Relaxed structures from a DFT study of the aqueous oxidation of the Si-Si bond of SiH2(SiH3)-SiH3 (a cluster model of silicon) by Br2; 3 further explicit waters, one-step oxidation

They can include metastable forms and fragments. Learned potentials proposed many of the starting structures.

The reactants' complex (2 Br, 14 H, 3 O and 3 Si atoms, singlet), relaxed in B3LYP-D4 in a continuum of water:
22
pbc="F F F"
Si 1.069 -1.567 -0.803
Si -1.272 -1.689 -0.671
Si -1.954 -2.539 1.409
Br -3.053 1.282 1.871
Br -0.702 1.541 1.699
O -0.676 2.248 -2.254
O 1.937 2.281 -1.31
O 1.86 1.82 1.443
H 1.502 -0.901 -2.059
H 1.637 -2.942 -0.781
H 1.626 -0.817 0.351
H -1.764 -2.599 -1.744
H -1.869 -0.348 -0.91
H -3.433 -2.51 1.548
H -1.502 -3.952 1.524
H -1.351 -1.766 2.524
H 0.242 2.239 -1.896
H -1.083 1.441 -1.907
H 2.343 3.145 -1.472
H 1.968 2.164 -0.335
H 2.283 0.985 1.706
H 2.194 2.484 2.069

The products' complex (2 Br, 14 H, 3 O and 3 Si atoms, singlet), relaxed in B3LYP-D4 in a continuum of water:
22
pbc="F F F"
Si 2.17 -0.516 2.234
Si 0.711 -1.841 0.962
Si 1.402 1.907 -1.229
Br -1.17 0.56 1.999
Br 2.014 -3.604 0.167
O -2.982 -0.953 -0.297
O -1.862 0.151 -2.232
O -0.207 1.584 -0.902
H 3.545 -1.079 2.142
H 2.208 0.88 1.738
H 1.754 -0.532 3.659
H 0.199 -1.252 -0.288
H -0.338 -2.55 1.722
H 1.423 2.408 -2.62
H 1.907 2.931 -0.287
H 2.216 0.675 -1.115
H -2.536 -0.538 0.482
H -3.923 -0.727 -0.21
H -2.397 -0.329 -1.445
H -2.483 0.71 -2.733
H -0.473 1.348 0.027
H -1.179 0.767 -1.775
